Relaxed structures: Fm-3m Cu(111) on I-42m Zr3GeO8(103)

8 cells of Cu(111) on 1 of Zr3GeO8(103), with [10-1] along [010]; the film is strained by +4.7% and −0.8% in the plane and −1.2% along its normal. The learned potential PET-MAD placed the film on the substrate, for up to three pairs of terminations. DFT then relaxed up to 6 Å on each side of the interface, with the rest of the substrate held and the rest of the film rigid, and the same atoms of each slab alone.

The interface (Cu48Ge7O56Zr21), relaxed in r2SCAN+rVV10:
132
Lattice="5.0088 0 0 -2.5044 9.1527 0 0 0 44.8" pbc="T T F"
O 3.21 0.07 6.679
O 3.899 3.359 6.66
Zr 2.643 1.903 7.225
O -1.34 6.215 7.714
O 1.046 0.418 7.827
Zr -0.11 7.798 7.904
Zr -0.222 4.389 8.146
O 1.072 6.036 8.272
O 1.4 3.064 8.405
O 3.745 1.914 8.94
Ge -0.022 0.636 9.191
O 1.383 8.404 9.343
O 3.51 4.461 9.697
Zr 2.479 6.26 9.72
O -1.094 7.789 9.748
O 0.949 1.229 10.523
Zr 2.432 2.815 10.556
O 1.127 4.55 10.621
O 3.434 1.032 11.385
Zr 0.058 8.338 11.352
O 1.571 7.016 11.476
O -1.031 6.244 11.827
Ge 0.015 4.836 11.983
O 3.94 3.432 12.139
O 1.519 2.648 12.477
O -1.519 8.658 12.609
Zr 0 1.296 12.696
O 1.069 5.187 13.36
Zr 2.504 6.9 13.411
O 1.069 8.613 13.461
Zr 2.504 3.352 14.126
O 3.49 5.142 14.212
O 4.023 1.999 14.344
O 1.435 1.216 14.682
Ge 0 8.956 14.841
O -1.069 7.543 15
O 1.519 6.76 15.338
O 0.986 3.617 15.47
Zr 0 5.407 15.556
O 3.573 0.145 16.221
Zr 0 1.859 16.271
O 3.573 3.572 16.322
Zr 2.504 7.463 16.987
O 0.986 0.101 17.073
O -0.986 6.111 17.205
O 1.435 5.327 17.543
Ge 2.504 3.915 17.702
O 1.435 2.502 17.86
O 4.023 1.719 18.198
O 0.986 7.729 18.331
Zr 2.504 0.366 18.417
O 3.573 4.257 19.081
Zr 0 5.971 19.132
O -1.435 7.684 19.183
Zr 0 2.422 19.847
O 0.986 4.212 19.933
O 1.519 1.07 20.065
O 3.94 0.286 20.404
Ge 2.504 8.026 20.562
O 1.435 6.614 20.721
O -0.964 5.792 21.089
O 3.479 2.687 21.192
Zr 2.498 4.48 21.262
O -1.398 8.348 21.903
Zr 2.486 0.922 21.962
O 1.025 2.636 21.999
Zr 0.01 6.542 22.751
O 1.511 5.132 22.901
O 0.979 8.347 22.902
Ge 0.059 2.983 23.443
O -1.047 4.378 23.375
O 3.867 1.666 23.642
O 1.428 0.872 23.8
O -1.584 6.807 24.013
Zr 2.548 8.624 24.24
O 1.149 3.258 24.797
Zr 2.529 4.953 24.837
O 0.942 6.515 24.933
Zr 2.568 1.501 25.398
O 4.12 0.279 25.86
O -0.921 8.683 25.943
O 3.27 3.289 26.026
Ge -0.081 7.094 26.285
O -1.538 5.948 26.448
Cu 4.191 0.37 27.918
Cu 1.658 0.32 28.025
Cu 2.953 2.739 27.98
Cu 0.472 2.64 28.109
Cu -0.821 4.92 28.139
Cu 1.641 4.93 28.248
Cu 2.954 7.207 28.221
Cu 0.546 7.2 28.418
Cu 2.969 1.175 29.981
Cu 0.453 1.144 30.053
Cu -0.796 3.447 30.097
Cu 1.726 3.415 30.126
Cu 2.944 5.748 30.192
Cu -0.795 8.069 30.201
Cu 1.759 8.107 30.198
Cu 0.426 5.682 30.252
Cu 1.73 1.955 32.125
Cu 4.231 1.963 32.117
Cu 0.48 4.214 32.19
Cu 2.982 4.243 32.167
Cu -0.789 6.559 32.2
Cu 1.716 6.564 32.192
Cu -2.022 8.871 32.204
Cu 0.479 8.872 32.168
Cu 1.747 0.512 34.192
Cu 4.251 0.512 34.192
Cu 0.495 2.801 34.192
Cu 2.999 2.801 34.192
Cu -0.758 5.089 34.192
Cu 1.747 5.089 34.192
Cu -2.01 7.377 34.192
Cu 0.495 7.377 34.192
Cu 0.492 1.331 36.199
Cu 2.996 1.331 36.199
Cu -0.761 3.62 36.199
Cu 1.744 3.62 36.199
Cu 0.492 5.908 36.199
Cu 2.996 5.908 36.199
Cu -0.761 8.196 36.199
Cu 1.744 8.196 36.199
Cu 1.744 2.142 38.195
Cu 4.249 2.142 38.195
Cu 0.492 4.43 38.195
Cu 2.997 4.43 38.195
Cu -0.76 6.718 38.195
Cu 1.744 6.718 38.195
Cu -2.012 9.007 38.195
Cu 0.492 9.007 38.195

The strained slab of Fm-3m Cu(111) alone (Cu48), relaxed in r2SCAN+rVV10:
48
Lattice="5.0088 0 0 -2.5044 9.1527 0 0 0 23.04" pbc="T T F"
Cu 1.709 0.318 6.492
Cu 4.213 0.316 6.492
Cu 0.457 2.604 6.492
Cu 2.962 2.604 6.492
Cu -0.794 4.893 6.492
Cu 1.711 4.893 6.492
Cu 0.458 7.181 6.492
Cu 2.962 7.183 6.492
Cu 0.46 1.132 8.488
Cu 2.965 1.133 8.488
Cu -0.792 3.421 8.487
Cu 1.712 3.421 8.486
Cu 0.461 5.708 8.488
Cu 2.965 5.71 8.487
Cu -0.791 7.998 8.487
Cu 1.713 7.996 8.488
Cu 1.716 1.948 10.507
Cu 4.221 1.948 10.507
Cu 0.464 4.236 10.507
Cu 2.968 4.236 10.507
Cu -0.787 6.524 10.507
Cu 1.717 6.524 10.507
Cu -2.04 8.812 10.507
Cu 0.465 8.813 10.507
Cu 1.725 0.485 12.524
Cu 4.229 0.485 12.524
Cu 0.473 2.773 12.524
Cu 2.977 2.773 12.524
Cu -0.779 5.061 12.524
Cu 1.725 5.061 12.524
Cu 0.473 7.349 12.524
Cu 2.977 7.349 12.524
Cu 0.47 1.304 14.531
Cu 2.974 1.304 14.531
Cu -0.782 3.592 14.531
Cu 1.722 3.592 14.531
Cu 0.47 5.88 14.531
Cu 2.974 5.88 14.531
Cu -0.782 8.168 14.531
Cu 1.722 8.168 14.531
Cu 1.723 2.114 16.526
Cu 4.227 2.114 16.526
Cu 0.47 4.402 16.526
Cu 2.975 4.402 16.526
Cu -0.782 6.691 16.526
Cu 1.723 6.691 16.526
Cu -2.034 8.979 16.526
Cu 0.47 8.979 16.526

The interface (Cu48Ge7O56Zr21), relaxed in r2SCAN+rVV10:
132
Lattice="5.0088 0 0 -2.5044 9.1527 0 0 0 44.8" pbc="T T F"
O 3.811 2.054 6.613
O 1.637 8.246 7.033
O 3.285 4.545 7.164
Ge 4.673 0.73 7.281
O -0.862 7.387 7.254
Zr 2.576 6.287 7.702
O 1.293 1.075 7.846
Zr 2.646 2.912 8.122
O 1.15 4.529 8.309
Zr -0.034 8.286 8.751
O 3.725 0.906 8.914
O 1.435 6.98 9.302
O -1.155 6.138 9.502
Ge 0.055 4.817 9.639
O 4 3.383 9.754
O 1.601 2.551 10.14
O -1.488 8.637 10.203
Zr 0.046 1.278 10.483
O 1.047 5.133 11.085
Zr 2.48 6.908 11.132
O 1.149 8.67 11.24
Zr 2.482 3.353 11.813
O 3.474 5.135 11.925
O 4.023 1.999 12.054
O 1.435 1.216 12.392
Ge 0 8.956 12.551
O -1.069 7.543 12.71
O 1.519 6.76 13.048
O 0.986 3.617 13.18
Zr 0 5.407 13.266
O 3.573 0.145 13.931
Zr 0 1.859 13.981
O 3.573 3.572 14.032
Zr 2.504 7.463 14.696
O 0.986 0.101 14.783
O -0.986 6.111 14.915
O 1.435 5.327 15.253
Ge 2.504 3.915 15.412
O 1.435 2.502 15.57
O 4.023 1.719 15.908
O 0.986 7.729 16.04
Zr 2.504 0.366 16.127
O 3.573 4.257 16.791
Zr 0 5.971 16.842
O -1.435 7.684 16.892
Zr 0 2.422 17.557
O 0.986 4.212 17.643
O 1.519 1.07 17.775
O 3.94 0.286 18.113
Ge 2.504 8.026 18.272
O 1.435 6.614 18.431
O -0.986 5.83 18.769
O 3.49 2.688 18.901
Zr 2.504 4.478 18.987
Zr 2.504 0.929 19.702
O -1.435 8.369 19.652
O 1.069 2.643 19.753
Zr 0 6.534 20.418
O 0.985 8.324 20.504
O 1.519 5.181 20.636
O -1.059 4.392 21.029
Ge 0.021 2.99 21.139
O 3.924 1.606 21.275
O 1.494 0.81 21.576
O -1.536 6.787 21.738
Zr 2.523 8.576 21.819
O 1.144 3.276 22.491
Zr 2.492 5.019 22.616
O 1.075 6.739 22.626
Zr 2.487 1.518 23.202
O 4.093 0.262 23.472
O 3.546 3.276 23.482
O -0.981 8.582 23.723
Ge 0.041 7.16 24.01
O -1.127 5.83 24.16
O 1.503 4.811 24.625
O 1.28 1.798 24.782
Zr -0.064 3.421 24.933
Zr 0.09 0.097 25.318
O 1.228 7.477 25.269
O 4.062 1.713 25.908
Zr 2.611 5.914 25.978
O -1.419 7.687 26.211
O -0.993 4.446 26.406
Cu 4.348 1.428 27.975
Cu -1.845 8.241 28.136
Cu 1.843 1.407 28.185
Cu 0.656 3.728 28.235
Cu 3.111 3.748 28.157
Cu 0.663 8.247 28.217
Cu -0.602 6.008 28.356
Cu 1.83 5.967 28.463
Cu 3.151 2.224 30.133
Cu 1.91 9.133 30.121
Cu 0.605 2.21 30.16
Cu -0.612 9.103 30.186
Cu 1.901 4.442 30.284
Cu -0.618 4.497 30.258
Cu -1.864 6.848 30.289
Cu 0.61 6.863 30.315
Cu 0.642 0.767 32.219
Cu 3.154 0.765 32.203
Cu -0.611 3.03 32.238
Cu 1.893 3.003 32.244
Cu 0.649 5.334 32.255
Cu 3.146 5.337 32.263
Cu -0.616 7.66 32.286
Cu 1.894 7.663 32.253
Cu 1.913 1.588 34.267
Cu 4.418 1.588 34.267
Cu 0.661 3.876 34.267
Cu 3.165 3.876 34.267
Cu -0.591 6.164 34.267
Cu 1.913 6.164 34.267
Cu -1.844 8.453 34.267
Cu 0.661 8.453 34.267
Cu 1.91 0.119 36.275
Cu 4.415 0.119 36.275
Cu 0.658 2.407 36.275
Cu 3.162 2.407 36.275
Cu -0.594 4.695 36.275
Cu 1.91 4.695 36.275
Cu -1.847 6.983 36.275
Cu 0.658 6.983 36.275
Cu 0.658 0.929 38.27
Cu 3.163 0.929 38.27
Cu -0.594 3.218 38.27
Cu 1.911 3.218 38.27
Cu 0.659 5.506 38.27
Cu 3.163 5.506 38.27
Cu -0.594 7.794 38.27
Cu 1.911 7.794 38.27
